Relaxed crystal structures

Mo2Zn9Al3 (P-3m1), relaxed in r2SCAN:
{"group": "P-3m1", "cell": {"a": 5.428, "c": 8.695}, "sites": [["Mo", "2d", "1/3", "2/3", 0.2591], ["Zn", "3e", 0.5, 0, 0], ["Zn", "6i", 0.1605, 0.8395, 0.7569], ["Al", "3f", 0.5, 0, 0.5]]}

LiMoZn6 (Fm-3m), relaxed in r2SCAN:
{"group": "Fm-3m", "cell": {"a": 7.661}, "sites": [["Mo", "4a", 0, 0, 0], ["Li", "4b", 0.5, 0.5, 0.5], ["Zn", "24d", 0, 0.25, 0.25]]}

MoAgZn6 (Fm-3m), relaxed in r2SCAN:
{"group": "Fm-3m", "cell": {"a": 7.745}, "sites": [["Mo", "4a", 0, 0, 0], ["Ag", "4b", 0.5, 0.5, 0.5], ["Zn", "24d", 0, 0.25, 0.25]]}

MoZn9 (Cmmm), relaxed in r2SCAN:
{"group": "Cmmm", "cell": {"a": 19.507, "b": 3.782, "c": 3.814}, "sites": [["Mo", "2a", 0, 0, 0], ["Zn", "2c", 0.5, 0, 0.5], ["Zn", "4g", 0.3981, 0, 0], ["Zn", "4h", 0.1004, 0, 0.5], ["Zn", "4g", 0.1993, 0, 0], ["Zn", "4h", 0.2985, 0, 0.5]]}

MoAg4Zn5 (P4/mmm), relaxed in r2SCAN:
{"group": "P4/mmm", "cell": {"a": 2.793, "c": 19.616}, "sites": [["Mo", "1a", 0, 0, 0], ["Zn", "2h", 0.5, 0.5, 0.0988], ["Ag", "2g", 0, 0, 0.1998], ["Zn", "2h", 0.5, 0.5, 0.2998], ["Ag", "2g", 0, 0, 0.3998], ["Zn", "1d", 0.5, 0.5, 0.5]]}

AgZn (P4/mmm), relaxed in r2SCAN:
{"group": "P4/mmm", "cell": {"a": 3.078, "c": 3.271}, "sites": [["Ag", "1a", 0, 0, 0], ["Zn", "1d", 0.5, 0.5, 0.5]]}

MoZn9 (R-3m), relaxed in r2SCAN:
{"group": "R-3m", "cell": {"a": 5.458, "c": 32.837}, "sites": [["Mo", "6c", 0, 0, 0.1353], ["Zn", "18h", 0.5, 0.5, 0.1316], ["Zn", "6c", 0, 0, 0.3995], ["Zn", "18h", 0.5044, 0.4956, 0.3988], ["Zn", "3a", 0, 0, 0], ["Zn", "9e", 0.5, 0, 0]]}

Mo2Ag5Zn13 (R-3m), relaxed in r2SCAN:
{"group": "R-3m", "cell": {"a": 5.523, "c": 33.696}, "sites": [["Mo", "6c", 0, 0, 0.1338], ["Zn", "18h", 0.5039, 0.4961, 0.1344], ["Ag", "6c", 0, 0, 0.406], ["Zn", "18h", 0.5026, 0.4974, 0.4006], ["Zn", "3a", 0, 0, 0], ["Ag", "9e", 0.5, 0, 0]]}

MoZn9 (P-3m1), relaxed in r2SCAN:
{"group": "P-3m1", "cell": {"a": 5.476, "c": 10.973}, "sites": [["Mo", "2d", "1/3", "2/3", 0.1964], ["Zn", "6i", 0.834, 0.166, 0.2029], ["Zn", "2d", "1/3", "2/3", 0.6006], ["Zn", "6i", 0.8295, 0.1705, 0.5977], ["Zn", "1a", 0, 0, 0], ["Zn", "3e", 0.5, 0, 0]]}

MoCdZn8 (P-3m1), relaxed in r2SCAN:
{"group": "P-3m1", "cell": {"a": 5.548, "c": 11.19}, "sites": [["Mo", "2d", "1/3", "2/3", 0.1925], ["Zn", "6i", 0.8352, 0.1648, 0.1948], ["Cd", "2d", "1/3", "2/3", 0.5989], ["Zn", "6i", 0.8332, 0.1668, 0.6069], ["Zn", "1a", 0, 0, 0], ["Zn", "3e", 0.5, 0, 0]]}

MgMoZn8 (P-3m1), relaxed in r2SCAN:
{"group": "P-3m1", "cell": {"a": 5.522, "c": 11.053}, "sites": [["Mo", "2d", "1/3", "2/3", 0.196], ["Zn", "6i", 0.836, 0.164, 0.1972], ["Mg", "2d", "1/3", "2/3", 0.6038], ["Zn", "6i", 0.8323, 0.1677, 0.6003], ["Zn", "1a", 0, 0, 0], ["Zn", "3e", 0.5, 0, 0]]}

Li2MoZn7 (Cmmm), relaxed in r2SCAN:
{"group": "Cmmm", "cell": {"a": 18.689, "b": 3.874, "c": 3.852}, "sites": [["Mo", "2a", 0, 0, 0], ["Zn", "2c", 0.5, 0, 0.5], ["Zn", "4g", 0.3988, 0, 0], ["Zn", "4h", 0.1022, 0, 0.5], ["Li", "4g", 0.1946, 0, 0], ["Zn", "4h", 0.2965, 0, 0.5]]}

MoZn9 (R-3m), relaxed in PBEsol:
{"group": "R-3m", "cell": {"a": 5.323, "c": 35.699}, "sites": [["Mo", "6c", 0, 0, 0.3942], ["Zn", "18h", 0.4975, 0.5025, 0.3975], ["Zn", "6c", 0, 0, 0.1818], ["Zn", "18h", 0.4957, 0.5043, 0.2088], ["Zn", "3a", 0, 0, 0], ["Zn", "9e", 0.5, 0, 0]]}

MoZn9 (R-3m), relaxed in PBEsol:
{"group": "R-3m", "cell": {"a": 5.423, "c": 33.11}, "sites": [["Mo", "6c", 0, 0, 0.2668], ["Zn", "18h", 0.4984, 0.5016, 0.266], ["Zn", "6c", 0, 0, 0.132], ["Zn", "18h", 0.5042, 0.4958, 0.1344], ["Zn", "3a", 0, 0, 0], ["Zn", "9e", 0.5, 0, 0]]}

MoZn9 (R3m), relaxed in r2SCAN:
{"group": "R3m", "cell": {"a": 5.514, "c": 32.526}, "sites": [["Zn", "3a", 0, 0, 0], ["Zn", "9b", 0.5012, 0.4988, -0.0003], ["Mo", "3a", 0, 0, 0.3986], ["Zn", "9b", 0.4992, 0.5008, 0.3999], ["Zn", "3a", 0, 0, 0.1317], ["Zn", "9b", 0.4952, 0.5048, 0.1336], ["Zn", "3a", 0, 0, 0.5349], ["Zn", "9b", 0.5038, 0.4962, 0.5323], ["Mo", "3a", 0, 0, 0.2669], ["Zn", "9b", 0.5007, 0.4993, 0.2664]]}

MoAgZn8 (P-3m1), relaxed in r2SCAN:
{"group": "P-3m1", "cell": {"a": 5.481, "c": 11.161}, "sites": [["Mo", "2d", "1/3", "2/3", 0.195], ["Zn", "6i", 0.8353, 0.1647, 0.1982], ["Ag", "2d", "1/3", "2/3", 0.6058], ["Zn", "6i", 0.8292, 0.1708, 0.6009], ["Zn", "1a", 0, 0, 0], ["Zn", "3e", 0.5, 0, 0]]}
